Relaxed surfaces of Ta3Ge (I-4)

Miller indices refer to the conventional cell with roughly a = 10.4 Å, c = 5.2 Å. A slab's termination, or an adsorbate's site, needn't be the most stable one. Unless it was free, the lattice is the bulk crystal's, which may come from another functional.

A (110) slab with Ge3Ta beyond the crystal's formula (10 Ge and 22 Ta atoms), relaxed in r2SCAN:
32
Lattice="5.1567 0 0 2.5784 7.3214 0 0 0 28.1422" pbc="T T F"
Ge 3.717 5.448 7.661
Ta 6.324 5.875 7.933
Ge 5.29 3.314 8.083
Ta 1.334 0.722 8.206
Ge 3.882 1.164 8.211
Ta 2.55 3.42 9.049
Ta 2.611 6.455 10.123
Ta 5.213 4.914 10.32
Ta 2.615 0.628 10.611
Ta 5.233 2.154 10.602
Ta 2.485 3.71 11.735
Ge 3.916 5.951 12.35
Ge 3.779 1.732 12.82
Ta 6.48 6.401 12.837
Ta 1.237 1.147 13.129
Ta 5.218 3.841 13.372
Ta 2.64 3.48 14.77
Ta 3.815 6.174 15.013
Ta 3.901 0.92 15.305
Ge 6.358 5.59 15.322
Ge 1.338 1.37 15.792
Ta 5.064 3.611 16.407
Ta 2.655 5.167 17.541
Ta 5.194 6.693 17.531
Ta 2.635 2.408 17.823
Ta 5.19 0.866 18.019
Ta 5.129 3.901 19.093
Ge 6.461 6.158 19.931
Ta 3.912 6.599 19.936
Ge 2.711 4.007 20.059
Ta 3.746 1.447 20.209
Ge 1.139 1.874 20.481

A (110) slab with Ge4 beyond the crystal's formula (10 Ge and 18 Ta atoms), relaxed in r2SCAN:
28
Lattice="5.1567 0 0 2.5784 7.3214 0 0 0 26.8703" pbc="T T F"
Ge 4.871 3.58 7.861
Ge 6.523 5.719 8.028
Ge 1.363 1.508 8.143
Ta 3.916 6.202 8.63
Ta 3.929 0.994 8.738
Ta 2.625 3.621 9.341
Ta 5.226 3.515 10.616
Ta 6.41 6.171 10.727
Ta 1.31 0.936 10.826
Ge 3.806 5.633 11.163
Ge 3.879 1.386 11.372
Ta 2.495 3.575 12.137
Ta 2.537 6.64 13.31
Ta 5.255 5.028 13.389
Ta 5.255 2.294 13.481
Ta 2.537 0.682 13.56
Ta 2.495 3.747 14.733
Ge 3.879 5.935 15.498
Ge 3.806 1.688 15.707
Ta 6.467 6.386 16.044
Ta 1.253 1.15 16.143
Ta 5.226 3.807 16.255
Ta 2.625 3.7 17.53
Ta 3.929 6.327 18.132
Ta 3.916 1.119 18.24
Ge 6.519 5.813 18.728
Ge 1.367 1.603 18.843
Ge 4.871 3.741 19.009

A (110) slab with Ge6Ta2 beyond the crystal's formula (18 Ge and 38 Ta atoms), relaxed in r2SCAN:
56
Lattice="5.1567 0 0 0 14.6428 0 0 0 26.8703" pbc="T T F"
Ge 4.828 3.606 7.817
Ge 4.115 13.166 7.877
Ge 4.091 8.75 8.046
Ta 2.63 10.982 8.01
Ge 1.377 5.658 8.061
Ge 1.336 1.615 8.157
Ta 3.923 6.168 8.628
Ta 3.897 1.059 8.691
Ta 1.502 13.613 8.655
Ta 1.498 8.256 8.781
Ta 0.017 10.955 9.248
Ta 2.635 3.62 9.38
Ta 0.05 3.515 10.605
Ta 3.753 13.477 10.627
Ta 1.239 6.178 10.736
Ta 2.563 10.829 10.654
Ta 1.272 0.931 10.813
Ta 3.796 8.255 10.816
Ge 3.793 5.637 11.182
Ge 1.139 12.952 11.162
Ge 3.847 1.374 11.35
Ge 1.204 8.713 11.393
Ta 2.477 3.57 12.146
Ta 4.96 10.901 12.119
Ta 2.499 6.639 13.326
Ta 5.043 13.951 13.289
Ta 0.059 5.025 13.408
Ta 2.594 12.352 13.382
Ta 2.499 0.683 13.544
Ta 0.059 2.297 13.462
Ta 2.594 9.612 13.489
Ta 5.043 8.013 13.582
Ta 2.477 3.752 14.724
Ta 4.96 11.064 14.752
Ge 3.847 5.947 15.521
Ge 1.204 13.251 15.478
Ge 3.793 1.685 15.688
Ge 1.139 9.012 15.708
Ta 1.239 1.144 16.134
Ta 1.272 6.39 16.058
Ta 3.796 13.709 16.054
Ta 3.753 8.488 16.244
Ta 2.563 11.135 16.216
Ta 0.05 3.806 16.265
Ta 2.635 3.701 17.491
Ta 0.017 11.009 17.623
Ta 1.498 13.709 18.089
Ta 3.923 1.153 18.243
Ta 3.897 6.262 18.179
Ta 1.502 8.351 18.216
Ge 1.336 5.706 18.713
Ge 1.377 1.663 18.809
Ge 4.091 13.214 18.824
Ta 2.63 10.982 18.86
Ge 4.115 8.799 18.993
Ge 4.828 3.716 19.053

A (110) slab with Ge2Ta2 beyond the crystal's formula (8 Ge and 20 Ta atoms), relaxed in r2SCAN:
28
Lattice="5.1567 0 0 2.5784 7.3214 0 0 0 26.8703" pbc="T T F"
Ge 6.702 5.864 7.827
Ta 5.174 3.75 7.974
Ge 1.488 1.561 8.092
Ta 4.059 6.301 8.65
Ta 4.049 1.031 8.798
Ta 2.583 3.695 9.231
Ta 5.124 3.456 10.635
Ta 6.326 6.136 10.578
Ta 1.192 0.888 10.856
Ge 3.709 5.59 11.151
Ge 3.779 1.317 11.443
Ta 2.371 3.554 12.116
Ta 2.427 6.629 13.247
Ta 5.147 5.027 13.378
Ta 5.147 2.294 13.493
Ta 2.427 0.693 13.623
Ta 2.371 3.767 14.754
Ge 3.779 6.004 15.428
Ge 3.709 1.732 15.72
Ta 6.349 6.434 16.014
Ta 5.124 3.865 16.235
Ta 1.169 1.185 16.293
Ta 2.583 3.627 17.639
Ta 4.049 6.291 18.072
Ta 4.059 1.02 18.22
Ge 6.644 5.76 18.778
Ta 5.174 3.572 18.896
Ge 1.545 1.457 19.043

A (110) slab with Ge2 beyond the crystal's formula (10 Ge and 24 Ta atoms), relaxed in r2SCAN:
34
Lattice="5.1567 0 0 2.5784 7.3214 0 0 0 30.9435" pbc="T T F"
Ge 2.395 3.516 7.884
Ta 5.18 3.418 9.013
Ge 3.785 5.64 9.097
Ta 6.379 5.971 9.227
Ta 1.429 0.94 9.498
Ge 3.994 1.221 9.775
Ta 2.553 3.549 10.57
Ta 5.222 4.974 11.629
Ta 2.565 6.532 11.565
Ta 5.275 2.269 11.934
Ta 2.575 0.7 12.003
Ta 2.464 3.771 13.188
Ge 3.957 5.985 13.725
Ge 3.785 1.741 14.178
Ta 6.516 6.395 14.272
Ta 1.224 1.159 14.535
Ta 5.212 3.855 14.758
Ta 2.634 3.466 16.185
Ta 3.802 6.162 16.408
Ta 3.938 0.926 16.671
Ge 6.364 5.58 16.766
Ge 1.378 1.336 17.219
Ta 5.042 3.55 17.756
Ta 5.154 6.621 18.94
Ta 2.697 5.052 19.01
Ta 2.644 2.347 19.315
Ta 5.143 0.789 19.378
Ta 5.132 3.773 20.373
Ge 6.572 6.1 21.169
Ta 4.008 6.382 21.445
Ta 3.801 1.35 21.717
Ge 1.207 1.681 21.847
Ta 2.601 3.904 21.93
Ge 4.974 3.805 23.059

A (110) slab with Ge4Ta2 beyond the crystal's formula (16 Ge and 38 Ta atoms), relaxed in r2SCAN:
54
Lattice="5.1567 0 0 0 14.6428 0 0 0 26.8703" pbc="T T F"
Ge 1.503 1.47 8.008
Ta 5.156 3.66 8.006
Ge 1.504 5.846 7.993
Ge 3.849 9.058 8.197
Ge 3.849 12.896 8.193
Ta 4.07 0.943 8.742
Ta 4.069 6.367 8.728
Ta 1.295 8.347 8.718
Ta 1.297 13.61 8.715
Ta 2.578 3.659 9.253
Ta 0.097 10.975 9.45
Ta 2.678 10.971 10.058
Ta 5.126 3.645 10.655
Ta 1.163 0.996 10.798
Ta 1.168 6.308 10.782
Ta 3.901 8.364 10.815
Ta 3.896 13.582 10.812
Ge 3.719 1.539 11.284
Ge 3.721 5.757 11.261
Ge 1.316 8.925 11.272
Ge 1.309 13.016 11.26
Ta 2.358 3.657 12.118
Ta 5.022 10.976 12.156
Ta 0.025 2.28 13.439
Ta 0.025 5.042 13.432
Ta 2.483 6.658 13.419
Ta 5.115 8.02 13.441
Ta 2.679 9.652 13.439
Ta 2.679 12.312 13.431
Ta 5.115 13.944 13.429
Ta 2.483 0.663 13.451
Ta 5.022 10.988 14.714
Ta 2.358 3.665 14.752
Ge 3.721 1.565 15.609
Ge 3.719 5.783 15.587
Ge 1.309 8.948 15.61
Ge 1.316 13.039 15.598
Ta 1.168 1.014 16.089
Ta 1.163 6.326 16.072
Ta 3.896 8.382 16.059
Ta 3.901 13.6 16.055
Ta 5.126 3.676 16.215
Ta 2.678 10.993 16.812
Ta 0.097 10.989 17.421
Ta 2.578 3.663 17.617
Ta 4.069 0.954 18.142
Ta 4.07 6.378 18.129
Ta 1.297 8.355 18.156
Ta 1.295 13.618 18.152
Ge 3.849 9.069 18.678
Ge 3.849 12.906 18.674
Ge 1.504 1.476 18.877
Ta 5.156 3.661 18.864
Ge 1.503 5.851 18.862

A (110) slab with Ge2 beyond the crystal's formula (8 Ge and 18 Ta atoms), relaxed in r2SCAN:
26
Lattice="5.1567 0 0 2.5784 7.3214 0 0 0 25.6823" pbc="T T F"
Ge 3.798 1.707 7.63
Ge 3.805 5.623 7.628
Ta 1.265 0.931 8.168
Ta 6.429 6.397 8.172
Ta 5.24 3.663 8.842
Ta 2.679 3.662 9.502
Ta 3.887 1.023 10.257
Ta 3.903 6.298 10.253
Ge 1.303 1.621 10.675
Ge 6.473 5.705 10.68
Ta 5.041 3.665 11.565
Ta 5.157 0.656 12.842
Ta 2.692 2.323 12.835
Ta 2.692 4.999 12.847
Ta 5.157 6.666 12.84
Ta 5.041 3.657 14.118
Ge 1.317 1.617 15.002
Ge 6.46 5.701 15.008
Ta 3.903 1.024 15.429
Ta 3.887 6.299 15.425
Ta 2.679 3.66 16.18
Ta 5.24 3.659 16.841
Ta 1.272 0.924 17.51
Ta 6.422 6.391 17.514
Ge 3.805 1.699 18.054
Ge 3.798 5.615 18.052

A (110) slab with Ge2 beyond the crystal's formula (18 Ge and 48 Ta atoms), relaxed in r2SCAN:
66
Lattice="5.1567 0 0 0 14.6428 0 0 0 32.2114" pbc="T T F"
Ge 4.93 10.809 8.516
Ta 2.56 10.718 9.645
Ge 1.138 12.905 9.708
Ta 0.069 3.405 9.815
Ge 3.767 5.603 9.765
Ta 1.215 6.003 9.92
Ta 3.738 13.274 9.867
Ta 3.98 8.248 10.141
Ta 1.289 0.847 10.209
Ge 3.838 1.26 10.295
Ge 1.384 8.551 10.433
Ta 2.485 3.556 11.059
Ta 5.073 10.852 11.214
Ta 2.527 6.557 12.222
Ta 5.077 13.832 12.202
Ta 0.032 4.972 12.284
Ta 2.578 12.292 12.267
Ta 0.057 2.25 12.533
Ta 2.527 0.692 12.639
Ta 2.65 9.595 12.585
Ta 5.111 8.024 12.652
Ta 2.428 3.769 13.788
Ta 4.995 11.084 13.835
Ge 3.907 5.966 14.371
Ge 1.321 13.311 14.36
Ge 3.746 1.751 14.797
Ge 1.16 9.052 14.825
Ta 1.307 6.377 14.916
Ta 3.879 13.728 14.892
Ta 1.189 1.178 15.152
Ta 3.755 8.463 15.175
Ta 0.02 3.848 15.397
Ta 2.579 11.178 15.394
Ta 2.598 3.473 16.815
Ta 0.001 10.786 16.817
Ta 1.177 13.501 17.036
Ta 3.768 6.144 17.06
Ta 3.885 0.944 17.295
Ta 1.3 8.236 17.32
Ge 1.167 5.57 17.415
Ge 3.738 12.912 17.386
Ge 1.328 1.356 17.84
Ge 3.899 8.653 17.851
Ta 5.006 3.553 18.424
Ta 2.416 10.88 18.376
Ta 5.106 6.63 19.573
Ta 0.071 12.369 19.627
Ta 2.533 13.94 19.56
Ta 2.636 5.072 19.678
Ta 2.61 2.349 19.928
Ta 0 9.672 19.944
Ta 5.105 0.764 19.99
Ta 2.499 8.133 20.01
Ta 2.495 11.112 20.997
Ta 5.063 3.765 21.152
Ge 3.962 13.413 21.778
Ge 1.259 6.061 21.916
Ta 3.867 6.475 22.002
Ta 1.402 13.716 22.071
Ta 3.794 1.318 22.291
Ta 1.16 8.691 22.345
Ge 1.188 1.718 22.446
Ta 2.647 3.916 22.396
Ge 3.716 9.059 22.503
Ta 5.138 11.246 22.567
Ge 2.352 11.155 23.696

A (101) slab (12 Ge and 36 Ta atoms), relaxed in r2SCAN with the first 20 atoms held:
48
Lattice="7.7622 0 0 0.8565 7.7148 0 0 0 28.498" pbc="T T F"
Ta 5.36 0.481 11.673
Ge 7.392 2.577 11.816
Ge 3.75 7.397 12.066
Ta 2.357 5.098 12.204
Ta 2.191 2.172 12.5
Ta 5.03 3.336 12.673
Ge 7.811 6.616 13.159
Ta 5.231 5.85 13.582
Ta 7.941 4.12 13.952
Ta 7.074 1.386 14.161
Ta 4.148 1.083 14.303
Ta 2.368 7.066 14.301
Ta 3.084 4.13 14.859
Ge 1.71 1.906 15.091
Ta 5.605 3.647 15.634
Ta 7.317 6.338 15.786
Ta 4.504 6.662 16.289
Ge 5.679 1.044 16.432
Ge 2.037 5.863 16.682
Ta 0.644 3.565 16.82
Ge 4.751 1.338 7.443
Ta 4.493 6.544 7.726
Ta 3.918 3.785 8.005
Ta 6.745 4.765 8.257
Ge 0.791 0.62 8.449
Ta 6.934 7.327 9.029
Ta 2.044 5.737 9.231
Ta 3.18 0.795 9.605
Ta 5.944 2.583 9.637
Ta 1.067 3.044 9.648
Ta 4.79 5.623 10.319
Ge 3.493 3.347 10.514
Ta 7.363 5.173 11.013
Ta 0.398 0.153 11.13
Ta 0.482 0.642 17.104
Ta 3.314 1.773 17.289
Ge 6.167 5.054 17.743
Ta 3.567 4.343 18.15
Ta 6.238 2.57 18.619
Ta 6.144 7.501 18.773
Ta 0.708 5.509 18.985
Ta 3.169 7.303 19.028
Ta 1.402 2.636 19.37
Ge 7.635 0.453 19.768
Ta 3.943 2.143 20.13
Ta 5.497 4.907 20.241
Ta 2.846 4.915 20.709
Ge 4.761 7.236 21.129

A (111) slab (20 Ge and 60 Ta atoms), relaxed in r2SCAN with the first 29 atoms held:
80
Lattice="11.5671 0 0 -2.2989 11.3364 0 0 0 25.1352" pbc="T T F"
Ta 6.609 8.644 10.792
Ta -0.731 5.464 11.361
Ta 0.783 10.323 11.666
Ta 2.881 2.129 11.855
Ta 6.477 2.943 11.875
Ge 8.329 4.883 11.875
Ta 9.596 2.516 12.067
Ge -0.355 8.024 12.216
Ta 3.674 9.456 12.242
Ta 2.016 6.904 12.285
Ge 4.927 7.152 12.331
Ta 7.799 0.078 12.365
Ge 7.934 10.192 12.446
Ta 0.412 0.882 12.64
Ta 3.896 4.766 12.687
Ta 8.641 7.364 12.661
Ta 0.825 3.916 12.9
Ta 5.052 0.736 13.469
Ta 6.566 5.595 13.774
Ge 2.545 0.154 13.983
Ta 6.366 8.737 13.963
Ta -1.605 9.551 13.983
Ta 1.514 9.124 14.175
Ge 5.429 3.295 14.324
Ta 9.457 4.727 14.35
Ta 7.799 2.176 14.393
Ge 10.711 2.424 14.439
Ta -0.283 6.686 14.473
Ge 2.15 5.464 14.554
Ta 3.198 8.583 7.641
Ta 5.437 0.206 7.837
Ta 8.497 0.858 7.758
Ge 10.58 2.477 7.842
Ge 7.159 5.201 7.935
Ge 2.046 6.23 7.877
Ta 0.244 0.069 7.981
Ge -1.339 8.696 7.992
Ta 4.446 5.1 8.17
Ta 5.934 7.556 8.205
Ta 7.701 9.509 8.163
Ta 6.175 2.783 8.529
Ta -0.282 5.063 8.622
Ta 0.583 10.545 8.602
Ta 3.054 2.069 8.716
Ta 5.017 10.18 9.322
Ta 8.832 3.739 9.458
Ta 8.77 6.857 9.467
Ta 0.538 7.63 9.615
Ge 2.506 9.505 9.911
Ta 3.835 7.23 9.956
Ta 10.071 0.327 10.105
Ge 7.725 1.441 10.17
Ge 1.395 0.539 10.253
Ta 0.213 2.848 10.285
Ge 4.455 3.573 10.337
Ta 2.065 4.844 10.268
Ta 5.138 0.743 10.537
Ta 6.209 5.588 10.485
Ta -1.901 9.454 10.55
Ta 2.817 2.641 14.717
Ta 3.852 7.521 14.863
Ta 7.383 11.328 14.893
Ta 4.242 10.588 15.077
Ta 8.546 7.308 15.575
Ta 0.889 0.816 15.975
Ta 0.571 4.033 16.069
Ta 4.15 4.764 16.113
Ta 3.698 0.098 16.286
Ta 7.347 4.5 16.26
Ge 5.975 6.749 16.266
Ta -0.281 8.809 16.332
Ta 5.545 2.007 16.475
Ta 6.24 9.377 16.531
Ge 8.876 9.864 16.596
Ta 9.522 2.76 16.72
Ta 1.589 6.657 16.727
Ge 2.562 9.088 16.724
Ge 7.88 0.693 16.887
Ta 10.099 5.55 16.962
Ta 2.771 2.536 17.373
